Relaxed surfaces of GaAs (P63mc)

Miller indices refer to the conventional cell with roughly a = 4.0 Å, c = 13.1 Å. A slab's termination, or an adsorbate's site, needn't be the most stable one. Unless it was free, the lattice is the bulk crystal's, which may come from another functional.

A (11-20) slab (24 As and 24 Ga atoms), relaxed in r2SCAN+rVV10:
48
Lattice="6.9031 0 0 0 13.0805 0 0 0 23.9038" pbc="T T F"
As 6.737 2.505 6.703
As 0.166 9.046 6.703
As 2.378 5.702 6.783
As 4.525 12.243 6.783
Ga 6.607 0.206 7.389
Ga 0.296 6.746 7.389
Ga 1.905 3.45 7.461
Ga 4.998 9.99 7.461
Ga 5.771 3.217 8.861
Ga 3.401 6.467 8.879
Ga 1.133 9.758 8.861
Ga 3.502 13.007 8.879
As 3.459 2.383 8.983
As 5.718 5.677 8.969
As 3.444 8.923 8.983
As 1.185 12.218 8.969
As 6.889 2.399 10.908
As 2.296 5.675 10.933
As 0.014 8.939 10.908
As 4.607 12.216 10.933
Ga 2.299 3.212 10.997
Ga 6.891 6.493 10.981
Ga 4.604 9.752 10.997
Ga 0.012 13.033 10.981
Ga 5.75 3.212 12.906
Ga 3.44 6.493 12.923
Ga 1.153 9.752 12.906
Ga 3.463 13.033 12.923
As 3.438 2.399 12.996
As 5.747 5.675 12.971
As 3.466 8.939 12.996
As 1.156 12.216 12.971
As 0.007 2.383 14.921
As 2.267 5.677 14.935
As 6.896 8.923 14.921
As 4.637 12.218 14.935
Ga 2.319 3.217 15.043
Ga 6.853 6.467 15.025
Ga 4.584 9.758 15.043
Ga 0.05 13.007 15.025
Ga 5.357 3.45 16.443
Ga 1.546 9.99 16.443
Ga 3.155 0.206 16.515
Ga 3.748 6.746 16.515
As 5.829 5.702 17.12
As 1.074 12.243 17.12
As 3.285 2.505 17.201
As 3.618 9.046 17.201

A (21-30) slab (32 As and 32 Ga atoms), relaxed in r2SCAN+rVV10:
64
Lattice="10.5447 0 0 0 13.0805 0 0 0 23.9417" pbc="T T F"
As 0.68 12.262 6.783
As 2.884 2.495 7.124
As 3.253 9.051 7.214
Ga 1.112 10.059 7.535
Ga 2.625 0.194 7.745
As 5.372 5.681 7.683
Ga 3.236 6.759 7.893
As 7.47 12.33 8.014
Ga 4.772 3.418 8.253
As 9.675 2.478 8.395
Ga 9.746 0.036 8.609
As 9.795 8.966 8.675
Ga 7.654 10.118 8.757
Ga 1.389 3.065 9.032
As 1.523 5.588 9.132
Ga 9.938 6.644 9.201
Ga 3.755 9.76 9.533
As 3.805 12.219 9.581
Ga 5.982 6.439 9.929
Ga 6.106 13.006 9.925
As 6.068 2.376 10.008
As 6.012 8.905 10.029
Ga 8.409 3.12 10.336
As 8.229 5.602 10.475
As 10.537 12.236 10.822
Ga 0.025 9.779 10.959
As 2.251 2.396 11.268
As 2.286 8.921 11.327
Ga 2.257 13.031 11.309
Ga 2.262 6.468 11.362
Ga 4.527 3.201 11.726
As 4.539 5.671 11.771
Ga 6.771 9.741 12.215
As 6.758 12.211 12.171
As 9.012 2.381 12.614
Ga 9.041 6.491 12.633
Ga 9.036 13.008 12.58
As 9.047 8.937 12.674
Ga 0.728 3.239 12.982
As 0.761 5.696 13.12
As 3.069 12.142 13.467
Ga 2.889 9.66 13.605
As 5.286 2.365 13.913
As 5.23 8.916 13.934
Ga 5.192 6.466 14.017
Ga 5.316 12.979 14.012
Ga 7.543 3.22 14.409
As 7.493 5.679 14.36
Ga 1.36 0.104 14.741
As 9.775 12.128 14.81
Ga 9.909 9.605 14.91
Ga 3.644 3.578 15.185
As 1.503 2.425 15.267
Ga 1.552 6.576 15.333
As 1.623 9.019 15.546
Ga 6.526 9.958 15.689
As 3.828 5.789 15.927
Ga 8.061 0.219 16.048
Ga 8.672 6.734 16.196
As 5.926 12.221 16.259
Ga 10.186 3.519 16.407
As 8.045 2.511 16.728
As 8.414 9.035 16.818
As 0.073 5.722 17.159

A (10-10) slab (12 As and 12 Ga atoms), relaxed in r2SCAN+rVV10:
24
Lattice="3.9855 0 0 0 13.0805 0 0 0 23.1442" pbc="T T F"
As 0 12.364 6.701
Ga 0 10.195 7.492
As 1.993 2.489 7.804
Ga 1.993 0.052 7.951
As 1.993 8.974 8.124
Ga 1.993 6.651 8.649
Ga 0 2.932 9.098
As 0 5.517 9.3
As 1.993 12.246 10.329
Ga 1.993 9.803 10.543
As 0 2.378 11.516
Ga 0 13.012 11.508
Ga 0 6.472 11.636
As 0 8.918 11.628
Ga 1.993 3.262 12.601
As 1.993 5.706 12.815
As 0 12.058 13.844
Ga 0 9.472 14.046
Ga 1.993 0.111 14.495
As 1.993 2.434 15.02
Ga 1.993 6.592 15.193
As 1.993 9.029 15.34
Ga 0 3.654 15.652
As 0 5.824 16.444

A (10-16) slab (48 As and 48 Ga atoms), relaxed in r2SCAN+rVV10 with the first 32 atoms held:
96
Lattice="7.971 0 0 3.9855 24.4945 0 0 0 24.0045" pbc="T T F"
Ga 1.993 5.065 10.656
Ga 5.978 5.065 10.656
As 3.986 0.834 10.89
As 7.971 0.834 10.89
Ga 3.986 11.671 10.969
Ga 7.971 11.671 10.969
Ga 5.978 23.918 10.969
Ga 9.964 23.918 10.969
As 1.993 7.45 11.189
As 5.978 7.45 11.189
As 3.986 19.697 11.189
As 7.971 19.697 11.189
Ga 5.978 18.285 11.271
Ga 9.964 18.285 11.271
As 3.986 14.054 11.505
As 7.971 14.054 11.505
Ga 3.986 7.983 12.5
Ga 7.971 7.983 12.5
As 1.993 3.753 12.734
As 5.978 3.753 12.734
Ga 3.986 2.342 12.812
Ga 7.971 2.342 12.812
Ga 5.978 14.589 12.812
Ga 9.964 14.589 12.812
As 3.986 10.368 13.033
As 7.971 10.368 13.033
As 5.978 22.615 13.033
As 9.964 22.615 13.033
Ga 3.986 21.203 13.114
Ga 7.971 21.203 13.114
As 5.978 16.973 13.348
As 9.964 16.973 13.348
As 3.987 19.643 6.982
As 7.971 19.623 6.956
As 2.017 1.848 7.281
As 5.946 1.838 7.262
As 3.972 13.986 7.28
As 7.983 13.986 7.281
Ga 5.224 24.136 7.531
Ga 10.721 24.128 7.525
As 3.96 8.419 7.582
As 7.981 8.44 7.578
Ga 5.974 18.496 7.706
Ga 9.969 18.492 7.699
Ga 4.71 6.184 7.838
Ga 7.192 6.215 7.794
Ga 5.977 12.862 8.031
Ga 9.963 12.827 8.068
Ga 3.992 2.028 8.702
Ga 7.957 2.166 8.689
Ga 1.985 8.588 8.991
Ga 5.97 8.73 9.002
Ga 7.971 20.957 9.029
As 5.986 22.388 9.048
Ga 3.99 20.972 9.08
As 9.96 22.384 9.051
Ga 7.974 15.321 9.349
As 3.964 4.457 9.363
As 7.993 4.529 9.352
Ga 3.984 15.317 9.351
As 5.978 16.739 9.372
As 9.966 16.744 9.361
As 1.992 11.049 9.699
As 5.977 11.111 9.703
Ga 1.993 10.686 14.403
Ga 5.978 10.802 14.438
As 3.984 6.613 14.564
As 7.97 6.618 14.563
Ga 1.988 5.201 14.728
Ga 5.981 5.202 14.725
Ga 8.015 17.316 14.709
Ga 3.931 17.45 14.742
As 9.971 13.123 14.811
As 7.97 0.915 14.946
As 3.986 1.066 14.851
As 5.981 13.336 14.972
Ga 6.061 24.072 15.034
Ga 9.88 24.07 15.035
As 7.968 19.729 15.134
As 3.985 19.947 15.302
Ga 8.096 14.248 15.792
Ga 3.871 14.273 15.778
Ga 3.989 8.505 16.041
Ga 7.965 8.507 16.043
Ga 6.1 20.899 16.086
Ga 9.838 20.896 16.09
Ga 3.985 2.95 16.359
Ga 7.97 2.876 16.354
As 1.992 9.722 16.671
As 5.976 9.739 16.67
As 3.259 16.307 16.881
As 8.698 16.286 16.889
As 1.974 4.133 16.96
As 5.995 4.135 16.957
As 6.705 22.926 17.182
As 9.233 22.925 17.182
